Relaxed structures from a DFT study of Si on In's site at the P core of the 90° Shockley partial in InP (F-43m)

They can include metastable forms and reference structures, such as a clean host or a free molecule. Learned potentials proposed many of the starting structures, and made any amorphous part.

The host after the guest has left (288 In and 288 P atoms, net moment 2 μB), relaxed in r2SCAN:
576
Lattice="20.4103 -20.5032 0.021 22.9027 20.5032 -0.0398 0 0 16.707" pbc="T T T"
P 28.313 -7.251 0
In 30.712 -6.406 0.016
P 30.789 -3.861 0.019
P 8.875 -3.81 0.006
In 8.257 0.435 0.046
P 22.061 2.981 -0.015
P 29.316 2.958 -0.003
In 24.489 3.857 -0.015
P 31.862 6.329 0.016
P 17.43 6.43 -0.01
P 24.596 6.415 -0.014
In 34.283 7.221 -0.026
In 19.83 7.278 -0.017
In 27.019 7.265 -0.008
P 19.843 9.825 -0.017
P 27.055 9.829 -0.019
In 15.049 10.652 0.007
In 22.242 10.69 -0.024
In 29.477 10.676 -0.012
P 15.019 13.192 0.044
P 29.453 13.245 -0.03
In 17.413 14.027 -0.026
P 3.574 -0.443 0.067
In 14.636 0.628 0.14
In 31.803 3.731 0.078
In 33.195 -3.095 0.228
P 33.907 -0.631 0.873
In 11.936 0.632 1.621
P 35.993 -0.632 1.713
P 12.749 -3.755 1.933
In 12.673 -6.344 2.023
In 15.261 -2.981 2.05
P 29.955 -0.468 2.017
In 40.927 0.446 2.046
P 11.413 3.087 2.021
In 35.527 3.707 2.048
In 6.746 3.908 2.033
In 9.055 7.306 2.024
P 20.874 16.635 2.043
In 23.256 17.505 2.039
P 17.637 -17.513 2.074
In 20.041 -16.654 2.085
P 19.917 -14.098 2.084
P 27.082 -14.053 2.064
In 15.022 -13.292 2.083
In 22.319 -13.243 2.086
P 15.037 -10.706 2.082
P 22.291 -10.686 2.083
P 29.451 -10.664 2.071
In 31.862 -9.879 2.079
In 10.21 -9.786 2.098
In 17.463 -9.847 2.085
In 24.688 -9.814 2.085
P 31.855 -7.352 2.083
P 17.522 -7.275 2.091
P 24.728 -7.262 2.083
P 10.231 -7.193 2.091
In 19.95 -6.424 2.085
In 27.129 -6.404 2.082
P 20.095 -3.861 2.092
P 27.228 -3.853 2.075
P 5.245 -3.817 2.095
In 36.532 -3.136 2.062
In 22.524 -2.981 2.08
In 29.629 -3.011 2.089
In 7.66 -2.922 2.13
P 15.832 -0.462 2.106
P 22.874 -0.435 2.084
In 4.817 0.435 2.125
In 18.241 0.428 2.073
In 25.303 0.456 2.05
P 4.395 2.976 2.064
P 18.488 2.975 2.072
P 25.672 2.999 2.082
In 28.135 3.834 2.086
In 20.895 3.851 2.074
In 13.782 3.977 2.072
P 35.496 6.31 2.05
P 20.999 6.404 2.073
P 28.223 6.403 2.085
P 13.837 6.497 2.075
In 30.665 7.225 2.103
In 16.251 7.274 2.079
In 23.405 7.278 2.074
P 16.253 9.811 2.087
P 23.44 9.835 2.067
P 30.701 9.812 2.077
In 18.648 10.662 2.076
In 25.851 10.698 2.067
P 18.607 13.207 2.07
P 25.824 13.259 2.056
In 20.991 14.084 2.058
In 28.237 14.123 2.06
P 22.918 20.054 2.056
In 34.243 -6.538 2.186
P 7.289 -0.375 2.245
P 33.009 2.87 2.207
P 34.187 -4.01 2.35
In 32.29 0.399 2.575
P 12.361 -0.463 3.902
In 37.121 0.424 3.913
P 39.613 -0.434 4.038
P 13.867 -7.206 4.145
In 11.628 -2.941 4.088
In 28.811 0.424 4.078
P 14.925 2.99 4.126
P 36.857 2.967 4.108
P 7.867 3.106 4.146
In 39.295 3.826 4.112
In 10.236 3.978 4.133
P 10.251 6.507 4.117
In 34.3 7.224 4.142
P 22.195 13.231 4.147
P 29.512 13.311 4.144
In 24.594 14.092 4.145
P 24.471 16.647 4.133
In 19.665 17.529 4.108
P 21.241 -17.523 4.176
In 23.632 -16.66 4.182
P 16.278 -14.114 4.166
P 23.511 -14.107 4.176
In 18.696 -13.259 4.171
In 25.898 -13.241 4.171
P 11.418 -10.687 4.18
P 18.681 -10.696 4.17
P 25.858 -10.694 4.172
In 28.252 -9.856 4.165
In 13.836 -9.796 4.162
In 21.093 -9.839 4.171
P 21.146 -7.279 4.17
P 28.254 -7.321 4.171
In 30.669 -6.582 4.176
In 16.316 -6.392 4.173
In 23.553 -6.405 4.169
In 9.031 -6.261 4.182
P 30.635 -4.066 4.158
P 23.687 -3.85 4.169
P 37.732 -3.904 4.161
P 16.43 -3.818 4.181
P 9.068 -3.647 4.192
In 3.964 -2.992 4.177
In 18.902 -2.993 4.175
In 26.095 -2.98 4.161
P 3.607 -0.443 4.188
P 19.296 -0.448 4.212
P 26.413 -0.433 4.159
In 1.19 0.433 4.162
In 14.727 0.434 4.209
In 21.735 0.436 4.188
P 22.054 2.984 4.169
P 29.334 2.952 4.189
In 17.322 3.843 4.158
In 24.479 3.864 4.164
P 31.868 6.348 4.214
P 17.412 6.39 4.164
P 24.6 6.424 4.164
In 12.648 7.316 4.164
In 19.813 7.251 4.163
In 27.022 7.288 4.163
P 12.646 9.844 4.166
P 19.839 9.801 4.159
P 27.075 9.856 4.155
In 15.064 10.614 4.186
In 22.235 10.677 4.157
In 29.498 10.728 4.153
P 15.05 13.143 4.222
In 17.414 14.049 4.157
In 31.839 3.761 4.289
In 32.933 -3.131 4.415
In 8.357 0.595 4.39
P 32.232 -0.646 5.046
In 10.853 0.624 5.63
P 30.19 -0.623 5.972
P 36.183 -0.495 6.043
In 40.843 0.423 6.15
P 17.606 -17.525 6.249
P 15.058 -10.67 6.248
In 29.596 -3.116 6.236
In 36.532 -3.043 6.228
P 11.425 3.061 6.175
In 35.641 3.836 6.238
In 13.798 3.905 6.202
In 28.112 3.856 6.243
P 13.832 6.444 6.236
P 35.555 6.401 6.228
In 9.058 7.302 6.222
P 23.437 9.827 6.247
P 30.696 9.847 6.248
In 18.649 10.65 6.245
In 25.849 10.683 6.246
P 18.615 13.195 6.233
P 25.815 13.242 6.234
In 20.991 14.097 6.229
In 28.227 14.098 6.231
P 20.863 16.653 6.201
In 23.247 17.521 6.214
P 22.886 20.07 6.188
In 20.02 -16.671 6.262
P 19.904 -14.111 6.263
P 27.082 -14.057 6.276
In 22.308 -13.255 6.265
In 15.074 -13.242 6.258
P 22.282 -10.695 6.263
P 29.452 -10.663 6.259
In 31.858 -9.858 6.283
In 10.214 -9.779 6.264
In 17.484 -9.83 6.258
In 24.678 -9.825 6.257
P 17.537 -7.265 6.25
P 24.716 -7.273 6.261
P 31.853 -7.326 6.29
P 10.235 -7.188 6.267
In 34.256 -6.538 6.318
In 19.964 -6.417 6.259
In 27.12 -6.436 6.263
In 12.676 -6.336 6.257
P 20.11 -3.857 6.254
P 27.196 -3.886 6.263
P 5.223 -3.849 6.258
P 12.746 -3.743 6.265
In 15.247 -2.96 6.296
In 22.541 -2.982 6.264
In 7.627 -2.939 6.263
P 7.056 -0.437 6.35
P 22.914 -0.438 6.264
In 4.67 0.432 6.32
In 18.135 0.43 6.311
In 25.332 0.46 6.268
P 4.386 2.984 6.264
P 18.469 2.972 6.256
P 25.666 3.005 6.256
In 20.885 3.844 6.258
In 6.747 3.902 6.263
P 20.994 6.4 6.255
P 28.218 6.419 6.253
In 16.239 7.25 6.253
In 23.402 7.27 6.253
In 30.649 7.273 6.269
P 16.257 9.786 6.269
P 34.22 -4.005 6.389
P 15.664 -0.411 6.401
P 33.219 2.94 6.366
In 33.88 0.452 6.646
P 10.71 -0.424 8.04
In 37.4 0.424 8.087
In 29.118 0.438 8.238
In 25.884 -13.194 8.348
P 25.874 -10.648 8.349
In 13.848 -9.827 8.345
In 28.274 -9.8 8.344
P 13.903 -7.249 8.323
In 16.344 -6.421 8.347
P 16.491 -3.858 8.345
P 37.735 -3.938 8.291
In 11.298 -2.939 8.266
P 19.359 -0.466 8.348
P 26.626 -0.426 8.274
P 39.781 -0.45 8.286
P 36.875 2.945 8.313
P 7.939 2.995 8.329
P 22.063 2.984 8.346
P 29.374 2.985 8.3
P 14.946 3.135 8.334
In 39.296 3.83 8.32
In 10.28 3.931 8.267
In 17.366 3.896 8.344
P 17.427 6.433 8.349
P 24.597 6.417 8.345
P 31.87 6.384 8.345
P 10.254 6.467 8.303
In 12.65 7.284 8.326
In 19.826 7.282 8.342
In 34.299 7.251 8.313
P 12.647 9.817 8.343
P 19.841 9.828 8.343
P 27.057 9.825 8.339
In 22.239 10.694 8.333
In 29.477 10.678 8.348
P 22.193 13.248 8.323
P 29.453 13.247 8.328
In 17.416 14.024 8.316
In 24.595 14.103 8.321
P 24.476 16.658 8.305
In 19.671 17.499 8.299
P 21.213 -17.527 8.36
In 23.603 -16.658 8.366
P 16.282 -14.107 8.352
P 23.506 -14.1 8.357
In 18.699 -13.254 8.356
P 11.417 -10.667 8.356
P 18.682 -10.688 8.352
In 21.095 -9.832 8.353
P 21.151 -7.269 8.352
P 28.307 -7.253 8.354
In 8.962 -6.377 8.36
In 23.563 -6.397 8.355
In 30.712 -6.421 8.372
P 30.777 -3.865 8.359
P 8.876 -3.809 8.364
P 23.713 -3.837 8.354
In 3.978 -2.982 8.354
In 18.943 -3.006 8.354
In 26.131 -2.959 8.362
P 3.561 -0.443 8.422
In 1.12 0.423 8.361
In 8.259 0.436 8.405
In 21.779 0.434 8.357
In 31.849 3.81 8.383
In 24.49 3.861 8.352
In 27.023 7.261 8.352
In 15.058 10.615 8.354
P 15.037 13.147 8.379
In 33.196 -3.135 8.534
In 14.631 0.63 8.499
P 33.92 -0.67 8.979
P 35.957 -0.684 9.875
In 11.937 0.633 9.977
P 12.75 -3.755 10.288
P 17.604 -17.562 10.438
P 19.903 -14.117 10.444
P 27.081 -14.049 10.421
In 15.029 -13.298 10.447
In 22.305 -13.25 10.446
P 15.043 -10.71 10.439
P 22.292 -10.69 10.44
P 29.448 -10.655 10.43
In 31.851 -9.854 10.445
In 17.467 -9.848 10.445
In 24.689 -9.811 10.443
P 17.531 -7.275 10.447
P 24.742 -7.256 10.441
P 10.232 -7.194 10.446
In 19.96 -6.42 10.445
In 27.143 -6.388 10.445
In 12.674 -6.344 10.38
P 20.119 -3.856 10.449
P 27.275 -3.835 10.448
In 36.554 -3.165 10.395
In 15.262 -2.979 10.405
In 22.554 -2.973 10.446
P 22.974 -0.433 10.428
P 30.03 -0.447 10.423
In 18.242 0.433 10.429
In 25.448 0.435 10.405
P 4.396 2.977 10.423
P 18.489 2.98 10.429
P 25.706 2.989 10.423
P 11.413 3.087 10.378
In 35.505 3.746 10.387
In 28.172 3.801 10.442
In 6.746 3.912 10.39
In 20.897 3.857 10.432
In 13.781 3.979 10.428
P 35.496 6.337 10.39
P 20.999 6.41 10.43
P 28.241 6.378 10.428
P 13.837 6.498 10.433
In 9.053 7.314 10.382
In 16.25 7.278 10.44
In 23.406 7.28 10.431
P 23.439 9.838 10.423
P 30.705 9.807 10.433
In 18.642 10.674 10.431
In 25.851 10.696 10.424
P 18.595 13.219 10.426
P 25.821 13.258 10.412
In 20.98 14.095 10.412
In 28.235 14.121 10.418
P 20.856 16.639 10.396
In 23.237 17.51 10.391
P 22.864 20.051 10.397
In 20.002 -16.678 10.454
In 10.213 -9.787 10.456
P 31.843 -7.322 10.458
In 34.257 -6.59 10.511
P 5.241 -3.819 10.452
In 29.688 -2.995 10.473
In 7.656 -2.923 10.486
P 15.833 -0.46 10.461
In 4.808 0.433 10.481
In 40.819 0.37 10.491
P 32.998 2.938 10.492
In 30.678 7.218 10.467
P 16.25 9.813 10.453
P 34.231 -4.082 10.611
P 7.283 -0.376 10.6
In 32.388 0.447 10.698
P 12.36 -0.464 12.256
In 36.04 0.35 12.266
In 11.625 -2.942 12.441
P 39.447 -0.449 12.437
P 21.233 -17.533 12.53
In 23.622 -16.658 12.535
P 16.232 -14.214 12.522
P 23.515 -14.102 12.53
In 18.648 -13.31 12.527
In 25.902 -13.221 12.526
P 11.419 -10.695 12.535
P 18.667 -10.733 12.525
P 25.881 -10.668 12.527
In 21.081 -9.855 12.527
In 13.835 -9.802 12.517
In 28.274 -9.8 12.523
P 21.153 -7.29 12.526
P 28.309 -7.256 12.531
P 13.868 -7.21 12.498
In 16.317 -6.393 12.526
In 23.562 -6.403 12.529
In 30.71 -6.412 12.547
In 9.03 -6.266 12.537
P 37.743 -3.877 12.523
P 16.434 -3.819 12.531
P 23.723 -3.847 12.528
P 9.066 -3.651 12.545
In 3.951 -2.991 12.529
In 18.907 -2.99 12.522
In 26.142 -2.964 12.548
P 3.587 -0.444 12.536
P 26.546 -0.429 12.529
In 1.156 0.414 12.506
In 21.77 0.432 12.512
P 36.69 2.863 12.461
P 14.927 2.99 12.479
P 22.071 2.982 12.513
P 7.87 3.108 12.499
In 39.189 3.681 12.47
In 17.322 3.849 12.514
In 24.504 3.851 12.512
In 10.238 3.983 12.488
P 17.411 6.397 12.524
P 24.61 6.415 12.51
P 10.253 6.512 12.47
In 34.299 7.213 12.502
In 12.648 7.327 12.518
In 19.812 7.26 12.517
In 27.036 7.271 12.509
P 19.834 9.809 12.513
P 27.079 9.843 12.505
P 12.646 9.855 12.52
In 22.231 10.683 12.511
In 29.503 10.715 12.513
P 22.185 13.236 12.499
P 29.512 13.302 12.499
In 17.401 14.083 12.513
In 24.585 14.095 12.497
P 24.458 16.647 12.484
In 19.685 17.607 12.47
P 30.777 -3.874 12.573
P 19.32 -0.447 12.551
In 14.726 0.435 12.562
P 29.353 2.947 12.554
P 31.878 6.321 12.57
In 15.061 10.636 12.551
P 15.04 13.164 12.59
In 33.158 -2.997 12.656
P 33.52 -0.481 12.707
In 29.02 0.381 12.654
In 8.355 0.596 12.741
In 31.845 3.721 12.651
In 10.853 0.626 13.981
In 40.804 0.359 14.426
P 11.428 3.062 14.527
P 17.579 -17.57 14.6
In 19.986 -16.69 14.603
P 19.895 -14.125 14.613
P 27.086 -14.05 14.626
In 15.052 -13.275 14.601
In 22.299 -13.257 14.614
P 15.05 -10.696 14.597
P 22.288 -10.695 14.615
P 29.458 -10.648 14.61
In 10.214 -9.792 14.621
In 17.473 -9.846 14.606
In 24.685 -9.811 14.609
In 31.858 -9.825 14.627
P 17.532 -7.277 14.6
P 24.741 -7.258 14.616
P 31.856 -7.292 14.637
P 10.234 -7.197 14.621
In 19.959 -6.424 14.606
In 27.145 -6.388 14.619
In 12.673 -6.341 14.608
P 5.219 -3.85 14.607
P 20.107 -3.864 14.6
P 27.286 -3.844 14.632
P 12.745 -3.746 14.616
In 15.246 -2.962 14.644
In 22.538 -2.986 14.604
In 36.56 -3.02 14.619
In 7.623 -2.94 14.614
In 29.665 -2.884 14.645
P 30.343 -0.456 14.649
P 36.273 -0.493 14.634
P 22.915 -0.443 14.6
In 18.142 0.428 14.645
In 25.341 0.445 14.591
P 4.389 2.985 14.61
P 18.475 2.97 14.603
P 25.679 2.996 14.607
In 20.892 3.841 14.6
In 35.567 3.795 14.601
In 6.748 3.907 14.612
In 13.8 3.907 14.553
In 28.132 3.852 14.616
P 13.835 6.446 14.585
P 20.998 6.398 14.602
P 28.223 6.416 14.609
P 35.532 6.37 14.595
In 30.664 7.241 14.634
In 9.06 7.316 14.572
In 16.238 7.264 14.611
In 23.408 7.266 14.598
P 16.251 9.802 14.634
P 23.437 9.824 14.595
P 30.7 9.823 14.605
In 18.644 10.663 14.599
In 25.849 10.679 14.592
P 18.603 13.206 14.587
P 25.813 13.239 14.582
In 20.982 14.101 14.585
In 28.224 14.096 14.581
P 20.854 16.647 14.559
In 23.235 17.52 14.571
P 22.88 20.065 14.553
In 34.247 -6.471 14.682
P 7.052 -0.438 14.698
P 15.669 -0.413 14.747
In 4.665 0.431 14.662
P 34.221 -3.938 14.762
P 33.156 2.874 14.765
In 33.794 0.363 15.098
P 10.708 -0.424 16.39
In 28.944 0.399 16.547
In 11.297 -2.939 16.616
In 37.466 0.44 16.59
In 10.281 3.933 16.617
P 21.216 -17.527 16.696
In 23.605 -16.657 16.709
P 16.28 -14.102 16.701
P 23.509 -14.099 16.703
In 18.697 -13.253 16.703
In 25.886 -13.192 16.697
P 11.41 -10.69 16.715
P 18.679 -10.689 16.701
P 25.877 -10.646 16.7
In 13.839 -9.839 16.691
In 21.092 -9.834 16.701
In 28.277 -9.796 16.696
P 13.897 -7.259 16.672
P 21.144 -7.273 16.701
In 8.962 -6.378 16.71
In 16.337 -6.428 16.694
In 23.554 -6.402 16.7
P 16.483 -3.864 16.693
P 37.734 -3.94 16.688
P 23.691 -3.846 16.701
In 3.98 -2.983 16.704
In 18.934 -3.012 16.696
In 26.102 -2.958 16.688
P 19.344 -0.471 16.689
P 39.837 -0.452 16.658
P 26.479 -0.422 16.687
In 1.137 0.423 16.697
In 21.758 0.434 16.681
P 7.94 2.996 16.678
P 36.875 2.952 16.678
P 14.949 3.133 16.684
In 39.293 3.84 16.656
In 17.369 3.892 16.692
P 10.256 6.469 16.651
In 12.654 7.286 16.671
P 12.651 9.819 16.677
P 22.195 13.243 16.672
In 24.597 14.1 16.671
P 24.48 16.655 16.655
In 19.671 17.496 16.663
